Relaxed structures from a DFT study of interstitial Mg at the Frank partial of interstitial type in Si (Fd-3m)

They can include metastable forms and reference structures, such as a clean host or a free molecule. Learned potentials proposed many of the starting structures, and made any amorphous part.

The defect in the dipole's cell (MgSi624, charge +2), relaxed in r2SCAN:
625
Lattice="20.0514 -20.3168 -0.0005 20.2121 20.3168 -0.0013 0 0 15.3992" pbc="T T T"
Si 25.359 -12.391 0.02
Si 18.644 -9.757 0.018
Si 14.113 -9.164 0.003
Si 20.893 -9.01 0.038
Si 14.129 -6.772 0.042
Si 25.556 6.788 0.042
Si 18.797 9.019 0.038
Si 25.577 9.18 0.003
Si 21.045 9.769 0.017
Si 14.34 12.399 0.021
Si 25.369 -10.047 0.058
Si 27.656 -9.522 0.102
Si 27.645 -7.138 0.114
Si 20.911 -6.66 0.078
Si 29.923 -6.596 0.138
Si 23.19 -5.973 0.097
Si 16.363 -5.898 0.067
Si 29.905 -4.195 0.149
Si 23.217 -3.597 0.134
Si 16.375 -3.518 0.118
Si 25.496 -2.878 0.143
Si 11.797 -2.813 0.12
Si 18.651 -2.737 0.128
Si 21.028 2.752 0.128
Si 27.884 2.841 0.121
Si 23.305 3.534 0.118
Si 16.447 3.605 0.14
Si 23.322 5.914 0.067
Si 16.491 5.98 0.1
Si 9.775 6.561 0.132
Si 18.77 6.669 0.079
Si 12.039 7.14 0.119
Si 12.038 9.522 0.103
Si 14.32 10.054 0.059
Si 18.703 -0.365 0.192
Si 20.978 0.38 0.192
Si 14.162 2.895 0.167
Si 9.757 4.164 0.177
Si 25.498 -0.458 0.272
Si 14.171 0.473 0.279
Si 11.912 -0.295 0.425
Si 27.751 0.323 0.406
Si 8.303 -1.34 1.472
Si 31.398 1.369 1.479
Mg 31.021 -2.012 1.595
Si 6.016 -1.137 1.596
Si 33.797 -1.084 1.647
Si 33.686 1.175 1.599
Si 19.757 -19.145 1.748
Si 35.886 -1.96 1.74
Si 5.957 1.125 1.655
Si 3.849 1.958 1.737
Si 37.824 1.986 1.73
Si 22.098 18.347 1.73
Si 19.953 19.161 1.746
Si 17.566 -15.989 1.835
Si 6.388 -4.77 1.84
Si 8.504 -3.636 1.839
Si 31.19 3.672 1.837
Si 33.314 4.791 1.837
Si 22.135 16.006 1.833
Si 24.121 -16.059 1.868
Si 19.762 -15.2 1.853
Si 26.442 -13.25 1.944
Si 13.081 -13.199 1.867
Si 19.754 -12.869 1.897
Si 15.266 -12.227 1.887
Si 21.989 -12.144 1.919
Si 15.27 -9.871 1.925
Si 10.806 -9.575 1.892
Si 17.498 -9.017 1.946
Si 10.854 -7.196 1.887
Si 33.34 -4.732 1.894
Si 35.637 -4.254 1.863
Si 6.364 4.74 1.897
Si 28.835 7.212 1.888
Si 22.193 9.03 1.945
Si 28.885 9.592 1.891
Si 24.42 9.887 1.924
Si 17.71 12.15 1.918
Si 24.432 12.244 1.886
Si 19.943 12.881 1.895
Si 26.614 13.221 1.865
Si 13.252 13.254 1.946
Si 19.942 15.212 1.851
Si 28.737 -10.44 2.032
Si 22.002 -9.81 1.961
Si 24.278 -9.189 1.986
Si 24.285 -6.828 2.021
Si 17.511 -6.655 1.988
Si 26.568 -6.227 2.048
Si 12.974 -6.031 1.971
Si 19.773 -5.881 2.007
Si 12.963 -3.595 2.035
Si 19.801 -3.518 2.049
Si 15.222 -2.736 2.05
Si 19.877 3.531 2.049
Si 26.717 3.615 2.036
Si 19.911 5.894 2.007
Si 26.714 6.052 1.971
Si 13.106 6.207 2.048
Si 22.172 6.669 1.988
Si 15.385 6.826 2.021
Si 8.693 7.496 2.042
Si 15.409 9.189 1.985
Si 17.684 9.816 1.96
Si 10.954 10.434 2.034
Si 31.005 -7.504 2.053
Si 26.507 -3.825 2.075
Si 22.087 -2.785 2.067
Si 22.116 -0.41 2.124
Si 17.565 0.423 2.124
Si 17.59 2.799 2.068
Si 24.459 2.753 2.05
Si 10.79 3.156 2.136
Si 13.068 3.8 2.083
Si 28.77 -3.228 2.181
Si 15.299 -0.34 2.177
Si 24.383 0.358 2.177
Si 28.749 -0.689 2.427
Si 10.877 0.719 2.424
Si 8.828 -0.07 3.334
Si 30.845 0.143 3.368
Si 5.041 -1.929 3.543
Si 34.671 1.953 3.546
Si 32.606 -1.534 3.618
Si 2.888 -1.158 3.645
Si 36.822 1.177 3.645
Si 7.157 1.596 3.575
Si 20.767 -18.34 3.678
Si 36.864 -1.135 3.664
Si 2.851 1.155 3.662
Si 18.946 18.352 3.676
Si 20.836 -15.998 3.774
Si 23.052 -15.26 3.796
Si 16.473 -15.222 3.766
Si 16.431 -12.901 3.809
Si 23.079 -12.947 3.841
Si 18.645 -12.096 3.826
Si 11.953 -10.23 3.817
Si 9.706 -6.542 3.803
Si 5.185 -4.219 3.755
Si 9.726 -4.152 3.787
Si 32.253 -3.854 3.82
Si 7.446 3.881 3.819
Si 29.966 4.171 3.79
Si 34.514 4.242 3.755
Si 29.987 6.563 3.803
Si 32.122 7.723 3.796
Si 27.737 10.247 3.816
Si 21.053 12.109 3.824
Si 27.784 12.612 3.795
Si 23.265 12.917 3.807
Si 16.619 12.953 3.84
Si 23.229 15.239 3.764
Si 16.651 15.265 3.795
Si 18.866 16.01 3.771
Si 25.359 -12.391 3.87
Si 25.369 -10.048 3.909
Si 18.645 -9.756 3.868
Si 14.114 -9.163 3.854
Si 20.893 -9.01 3.89
Si 14.129 -6.771 3.892
Si 20.912 -6.659 3.929
Si 16.363 -5.898 3.917
Si 23.323 5.914 3.916
Si 16.491 5.98 3.95
Si 18.77 6.669 3.928
Si 25.556 6.788 3.893
Si 18.797 9.019 3.888
Si 25.577 9.18 3.852
Si 21.045 9.769 3.867
Si 14.32 10.054 3.907
Si 14.341 12.398 3.871
Si 27.655 -9.521 3.954
Si 27.648 -7.137 3.975
Si 29.917 -6.569 3.987
Si 23.191 -5.973 3.952
Si 29.93 -4.166 4.05
Si 23.219 -3.596 3.993
Si 16.375 -3.518 3.968
Si 25.501 -2.882 4.036
Si 11.797 -2.813 3.97
Si 18.652 -2.737 3.979
Si 18.704 -0.365 4.042
Si 20.979 0.38 4.042
Si 21.029 2.752 3.978
Si 27.892 2.846 3.971
Si 14.162 2.895 4.017
Si 23.306 3.534 3.969
Si 16.447 3.605 3.99
Si 9.757 4.164 4.026
Si 9.775 6.561 3.982
Si 12.039 7.14 3.97
Si 12.037 9.521 3.956
Si 25.512 -0.461 4.129
Si 14.171 0.474 4.129
Si 11.912 -0.295 4.275
Si 27.772 0.328 4.318
Si 8.303 -1.341 5.321
Si 6.017 -1.137 5.446
Si 33.69 1.167 5.447
Si 31.406 1.373 5.375
Si 5.957 1.125 5.504
Si 19.756 -19.145 5.598
Si 35.877 -1.956 5.586
Si 33.784 -1.09 5.569
Si 3.848 1.957 5.587
Si 37.824 1.986 5.582
Si 22.097 18.347 5.579
Si 19.952 19.161 5.597
Si 24.12 -16.06 5.719
Si 17.566 -15.99 5.686
Si 19.761 -15.2 5.703
Si 13.081 -13.199 5.719
Si 19.755 -12.869 5.747
Si 15.265 -12.227 5.738
Si 10.806 -9.575 5.742
Si 10.854 -7.196 5.737
Si 6.387 -4.771 5.69
Si 35.631 -4.252 5.715
Si 8.504 -3.637 5.689
Si 31.188 3.673 5.697
Si 6.364 4.74 5.747
Si 33.312 4.792 5.691
Si 28.836 7.212 5.738
Si 28.885 9.592 5.74
Si 24.432 12.243 5.735
Si 19.942 12.881 5.745
Si 26.614 13.22 5.715
Si 19.941 15.212 5.701
Si 22.135 16.006 5.683
Si 26.441 -13.251 5.795
Si 21.989 -12.143 5.769
Si 15.27 -9.871 5.776
Si 22.006 -9.808 5.811
Si 24.282 -9.183 5.836
Si 17.498 -9.017 5.797
Si 17.512 -6.655 5.838
Si 12.974 -6.031 5.821
Si 33.335 -4.732 5.753
Si 26.714 6.05 5.82
Si 22.173 6.669 5.838
Si 22.193 9.03 5.795
Si 15.409 9.19 5.835
Si 17.684 9.816 5.81
Si 24.421 9.887 5.774
Si 17.709 12.151 5.768
Si 13.248 13.256 5.79
Si 28.737 -10.44 5.882
Si 30.999 -7.497 5.899
Si 24.298 -6.82 5.873
Si 26.579 -6.203 5.901
Si 19.774 -5.881 5.858
Si 26.612 -3.797 5.937
Si 12.963 -3.594 5.885
Si 19.801 -3.518 5.9
Si 22.087 -2.785 5.922
Si 15.223 -2.735 5.9
Si 17.59 2.8 5.917
Si 24.46 2.752 5.9
Si 19.877 3.531 5.899
Si 26.719 3.613 5.89
Si 13.068 3.8 5.933
Si 19.911 5.894 5.857
Si 13.105 6.207 5.898
Si 15.384 6.827 5.871
Si 8.693 7.497 5.892
Si 10.952 10.44 5.883
Si 28.888 -3.142 6.001
Si 22.118 -0.41 5.973
Si 15.3 -0.34 6.027
Si 17.566 0.424 5.974
Si 24.385 0.357 6.03
Si 10.79 3.157 5.986
Si 28.812 -0.707 6.296
Si 10.877 0.719 6.274
Si 8.828 -0.07 7.184
Si 30.859 0.08 7.208
Si 5.042 -1.929 7.392
Si 32.523 -1.591 7.433
Si 7.156 1.595 7.425
Si 34.664 1.949 7.402
Si 20.766 -18.339 7.528
Si 2.889 -1.158 7.494
Si 36.859 -1.139 7.515
Si 2.85 1.155 7.512
Si 36.817 1.173 7.494
Si 18.943 18.352 7.525
Si 20.835 -15.998 7.624
Si 23.051 -15.261 7.646
Si 16.471 -15.224 7.616
Si 5.184 -4.218 7.605
Si 9.727 -4.152 7.637
Si 29.958 4.173 7.645
Si 34.512 4.239 7.606
Si 32.12 7.722 7.646
Si 27.785 12.61 7.645
Si 23.229 15.238 7.613
Si 16.65 15.268 7.645
Si 18.866 16.01 7.62
Si 16.431 -12.902 7.659
Si 23.078 -12.947 7.691
Si 25.357 -12.392 7.72
Si 18.644 -12.097 7.676
Si 11.953 -10.23 7.668
Si 18.645 -9.757 7.718
Si 14.113 -9.163 7.704
Si 20.894 -9.009 7.739
Si 14.13 -6.771 7.742
Si 9.706 -6.543 7.653
Si 32.241 -3.877 7.668
Si 7.445 3.881 7.669
Si 29.985 6.563 7.654
Si 25.557 6.787 7.743
Si 18.797 9.019 7.738
Si 25.578 9.179 7.702
Si 21.045 9.769 7.717
Si 27.739 10.245 7.667
Si 21.053 12.109 7.674
Si 14.338 12.4 7.718
Si 23.265 12.917 7.656
Si 16.617 12.955 7.689
Si 25.369 -10.049 7.759
Si 27.653 -9.521 7.803
Si 27.647 -7.139 7.821
Si 20.915 -6.658 7.779
Si 29.911 -6.559 7.834
Si 23.194 -5.97 7.8
Si 16.364 -5.898 7.767
Si 23.234 -3.595 7.84
Si 16.375 -3.518 7.818
Si 11.796 -2.813 7.819
Si 18.652 -2.737 7.829
Si 21.03 2.752 7.828
Si 27.89 2.833 7.823
Si 23.307 3.533 7.819
Si 16.447 3.605 7.839
Si 23.323 5.913 7.766
Si 16.491 5.981 7.799
Si 9.775 6.561 7.832
Si 18.77 6.669 7.778
Si 12.039 7.142 7.819
Si 12.036 9.524 7.804
Si 14.319 10.055 7.756
Si 29.93 -4.163 7.882
Si 25.519 -2.883 7.869
Si 18.705 -0.365 7.891
Si 20.981 0.38 7.892
Si 14.162 2.895 7.867
Si 9.757 4.164 7.876
Si 25.511 -0.462 7.981
Si 14.171 0.474 7.979
Si 11.912 -0.295 8.124
Si 27.766 0.317 8.136
Si 8.303 -1.34 9.171
Si 31.391 1.362 9.183
Si 6.016 -1.137 9.296
Si 33.75 -1.111 9.341
Si 33.677 1.15 9.295
Si 19.754 -19.145 9.448
Si 35.855 -1.95 9.434
Si 5.956 1.125 9.354
Si 3.848 1.957 9.437
Si 37.82 1.985 9.43
Si 22.098 18.347 9.428
Si 19.954 19.161 9.443
Si 17.564 -15.991 9.535
Si 6.387 -4.771 9.539
Si 8.504 -3.637 9.539
Si 31.189 3.658 9.541
Si 33.306 4.789 9.539
Si 19.941 15.211 9.549
Si 22.135 16.006 9.532
Si 24.12 -16.06 9.568
Si 19.759 -15.2 9.553
Si 26.441 -13.251 9.644
Si 13.08 -13.202 9.567
Si 19.754 -12.87 9.597
Si 15.264 -12.228 9.587
Si 21.988 -12.143 9.619
Si 15.27 -9.871 9.625
Si 10.806 -9.576 9.592
Si 17.498 -9.017 9.646
Si 10.854 -7.196 9.587
Si 33.337 -4.738 9.588
Si 35.63 -4.248 9.563
Si 6.364 4.74 9.597
Si 28.836 7.21 9.591
Si 22.193 9.03 9.645
Si 28.885 9.59 9.592
Si 24.421 9.886 9.624
Si 17.709 12.151 9.616
Si 24.432 12.243 9.585
Si 19.942 12.881 9.594
Si 26.614 13.22 9.565
Si 13.249 13.254 9.641
Si 28.736 -10.441 9.73
Si 22.006 -9.808 9.661
Si 24.281 -9.182 9.685
Si 30.998 -7.496 9.741
Si 24.3 -6.819 9.721
Si 17.513 -6.655 9.688
Si 26.579 -6.202 9.746
Si 12.974 -6.032 9.67
Si 19.775 -5.881 9.707
Si 12.963 -3.595 9.734
Si 19.804 -3.518 9.748
Si 15.222 -2.735 9.749
Si 19.877 3.531 9.748
Si 26.719 3.612 9.736
Si 19.911 5.894 9.706
Si 26.714 6.049 9.672
Si 13.105 6.208 9.747
Si 22.173 6.669 9.687
Si 15.384 6.827 9.721
Si 8.693 7.496 9.741
Si 15.408 9.191 9.683
Si 17.683 9.816 9.659
Si 10.951 10.442 9.731
Si 26.614 -3.795 9.781
Si 28.89 -3.148 9.837
Si 22.091 -2.786 9.767
Si 22.118 -0.41 9.825
Si 17.565 0.424 9.823
Si 17.59 2.8 9.767
Si 24.461 2.751 9.75
Si 10.79 3.157 9.835
Si 13.068 3.801 9.783
Si 15.299 -0.34 9.876
Si 24.383 0.356 9.878
Si 28.807 -0.71 10.126
Si 10.877 0.719 10.123
Si 8.828 -0.07 11.034
Si 30.857 0.078 11.032
Si 5.04 -1.929 11.243
Si 32.525 -1.592 11.239
Si 34.662 1.95 11.234
Si 2.886 -1.158 11.345
Si 36.868 -1.139 11.347
Si 36.815 1.173 11.344
Si 7.156 1.595 11.274
Si 20.764 -18.34 11.378
Si 2.849 1.155 11.362
Si 18.949 18.352 11.371
Si 20.835 -15.998 11.473
Si 23.051 -15.261 11.496
Si 16.47 -15.224 11.466
Si 16.431 -12.902 11.508
Si 23.078 -12.947 11.54
Si 18.644 -12.097 11.526
Si 11.953 -10.232 11.517
Si 9.706 -6.543 11.502
Si 5.184 -4.219 11.455
Si 9.726 -4.152 11.487
Si 32.24 -3.874 11.499
Si 7.446 3.881 11.518
Si 29.963 4.163 11.49
Si 34.512 4.239 11.453
Si 29.987 6.556 11.506
Si 32.12 7.72 11.495
Si 27.737 10.247 11.516
Si 21.052 12.109 11.523
Si 27.784 12.611 11.495
Si 23.264 12.917 11.506
Si 16.618 12.954 11.538
Si 23.229 15.238 11.463
Si 16.653 15.266 11.486
Si 18.868 16.01 11.47
Si 25.357 -12.392 11.569
Si 25.369 -10.049 11.607
Si 18.645 -9.757 11.568
Si 14.113 -9.164 11.553
Si 20.894 -9.009 11.588
Si 14.129 -6.772 11.592
Si 20.915 -6.658 11.628
Si 23.194 -5.97 11.648
Si 16.363 -5.898 11.616
Si 23.322 5.914 11.616
Si 16.491 5.981 11.649
Si 18.77 6.669 11.628
Si 25.556 6.788 11.592
Si 18.797 9.019 11.587
Si 25.577 9.18 11.552
Si 21.045 9.769 11.566
Si 14.32 10.053 11.608
Si 14.34 12.397 11.564
Si 27.653 -9.522 11.651
Si 27.647 -7.14 11.666
Si 29.911 -6.561 11.679
Si 29.93 -4.164 11.721
Si 23.232 -3.595 11.688
Si 16.375 -3.518 11.667
Si 25.518 -2.882 11.711
Si 11.796 -2.813 11.669
Si 18.651 -2.737 11.676
Si 18.702 -0.365 11.74
Si 20.976 0.381 11.74
Si 21.028 2.752 11.677
Si 27.89 2.831 11.67
Si 14.162 2.895 11.717
Si 23.305 3.534 11.666
Si 16.447 3.605 11.689
Si 9.757 4.164 11.726
Si 9.775 6.561 11.681
Si 12.039 7.141 11.669
Si 12.036 9.523 11.651
Si 25.513 -0.462 11.83
Si 14.172 0.474 11.828
Si 11.912 -0.295 11.974
Si 27.773 0.315 11.972
Si 8.303 -1.34 13.021
Si 31.395 1.346 13.013
Si 6.016 -1.137 13.145
Si 33.806 -1.087 13.098
Si 33.682 1.17 13.142
Si 5.957 1.125 13.204
Si 19.754 -19.145 13.298
Si 35.89 -1.956 13.277
Si 3.848 1.957 13.287
Si 37.82 1.985 13.278
Si 22.096 18.348 13.28
Si 19.951 19.161 13.295
Si 24.12 -16.06 13.417
Si 17.566 -15.99 13.384
Si 19.761 -15.2 13.403
Si 13.078 -13.205 13.417
Si 19.755 -12.869 13.446
Si 15.263 -12.23 13.437
Si 10.806 -9.575 13.441
Si 10.854 -7.196 13.437
Si 6.387 -4.77 13.389
Si 33.347 -4.745 13.401
Si 35.64 -4.251 13.412
Si 8.504 -3.636 13.389
Si 31.186 3.648 13.395
Si 6.364 4.74 13.447
Si 33.307 4.783 13.388
Si 28.835 7.212 13.437
Si 28.885 9.591 13.44
Si 24.431 12.244 13.435
Si 19.942 12.881 13.445
Si 26.614 13.22 13.415
Si 19.942 15.212 13.4
Si 22.136 16.006 13.383
Si 26.442 -13.251 13.493
Si 21.989 -12.142 13.468
Si 15.269 -9.873 13.475
Si 22.006 -9.807 13.51
Si 24.282 -9.182 13.534
Si 17.497 -9.018 13.496
Si 17.511 -6.656 13.537
Si 12.974 -6.032 13.52
Si 26.713 6.05 13.52
Si 22.172 6.669 13.537
Si 22.193 9.03 13.495
Si 15.409 9.19 13.535
Si 17.684 9.816 13.51
Si 24.42 9.887 13.474
Si 17.709 12.15 13.465
Si 13.253 13.247 13.492
Si 28.737 -10.441 13.578
Si 31.002 -7.5 13.581
Si 24.298 -6.819 13.57
Si 26.58 -6.202 13.592
Si 19.773 -5.882 13.555
Si 26.608 -3.795 13.624
Si 12.963 -3.595 13.584
Si 19.799 -3.518 13.597
Si 22.084 -2.785 13.611
Si 15.222 -2.736 13.599
Si 17.59 2.8 13.617
Si 24.458 2.753 13.598
Si 19.877 3.531 13.598
Si 26.717 3.613 13.581
Si 13.068 3.8 13.632
Si 19.911 5.894 13.556
Si 13.106 6.207 13.597
Si 15.385 6.827 13.571
Si 8.693 7.496 13.591
Si 10.952 10.437 13.581
Si 28.886 -3.141 13.671
Si 22.112 -0.41 13.672
Si 15.299 -0.34 13.726
Si 17.565 0.423 13.673
Si 24.375 0.358 13.719
Si 10.79 3.157 13.685
Si 28.817 -0.702 13.977
Si 10.877 0.719 13.973
Si 8.828 -0.07 14.883
Si 30.89 0.068 14.897
Si 32.672 -1.577 15.041
Si 5.041 -1.928 15.092
Si 7.157 1.595 15.124
Si 34.665 1.951 15.09
Si 20.766 -18.339 15.227
Si 2.888 -1.158 15.195
Si 36.861 -1.135 15.209
Si 2.851 1.155 15.211
Si 36.818 1.176 15.195
Si 18.944 18.353 15.226
Si 20.836 -15.997 15.323
Si 23.053 -15.26 15.345
Si 16.474 -15.223 15.315
Si 5.184 -4.218 15.305
Si 9.726 -4.152 15.337
Si 32.266 -3.897 15.334
Si 29.958 4.171 15.336
Si 34.516 4.241 15.301
Si 32.121 7.722 15.345
Si 27.784 12.611 15.344
Si 23.229 15.239 15.313
Si 16.654 15.264 15.34
Si 18.868 16.011 15.32
Si 16.431 -12.902 15.358
Si 23.079 -12.946 15.39
Si 18.645 -12.097 15.375
Si 11.953 -10.231 15.367
Si 9.706 -6.542 15.352
Si 7.446 3.881 15.368
Si 29.985 6.563 15.352
Si 27.738 10.247 15.366
Si 21.053 12.109 15.373
Si 23.265 12.917 15.356
Si 16.62 12.952 15.388
